Crystal record: NiNO2F6 (Cmmm)

This crystal was modelled from PtNO2F6 (C2/m; itself a constructed crystal) by replacing Pt by Ni.

Structure relaxed by r2SCAN+D3(BJ) in the program VASP. Relaxed separately: rev-vdW-DF2 (VASP).

Computing times, on virtual CPUs of a shared Intel Xeon server
Method | k-points | One run
r2SCAN+D3(BJ) (VASP) | 7×7×6 | not given
r2SCAN+D3(BJ) (GPAW) | 7×7×6 | 6.7 min on 8 CPUs
rev-vdW-DF2 (VASP) | 7×7×6 | not given
HSE06+D3(BJ) (VASP) | 4×4×4 | not given
One run is the wall time to compute the 10-atom cell from scratch, at fixed geometry with those k-points, plus any analysis of its bands, orbitals and charges, which differs between methods.

r2SCAN+D3(BJ) often misses the gap of magnetic compounds like this one. The density of states is a broadened average over interpolated bands, and can be 20% or more from the value at the Fermi level itself. The spins were started parallel, and another order may lie lower. A review of the runs doubts the density of states from r2SCAN+D3(BJ) (VASP) and rev-vdW-DF2 (VASP), as the average over energy may be far from the value at the Fermi level itself, and can even change the other way.

The crystal is orthorhombic (Cmmm). Its primitive cell in extended XYZ format, in Å:
10
Lattice="3.1396 -3.2991 0.0119 3.1396 3.2991 0.0119 -0.0206 0 5.436" pbc="T T T"
N 3.129 0 2.73
O 1.998 0 2.726
O 4.26 0 2.734
F 1.754 0 0.007
F 4.525 0 0.017
F 3.135 -2.063 1.275
F 3.124 2.063 4.185
F 3.124 -2.063 4.185
F 3.135 2.063 1.275
Ni 0 0 0

Property | r2SCAN+D3(BJ) | rev-vdW-DF2
Formation energy (eV/atom) | −0.983 | −0.955
Spin moment per atom (μB) | 0.10 | 0.10
Volume per atom (Å³) | 11.26 | 11.73
Density of states at E_F (states/eV per atom) | 0.62 | 0.81

It has no band gap in r2SCAN+D3(BJ), and the states at the Fermi level are mainly F p and Ni d. PBEsol+DMFT in the program w2dynamics has no result, as its self-consistent loop didn't settle.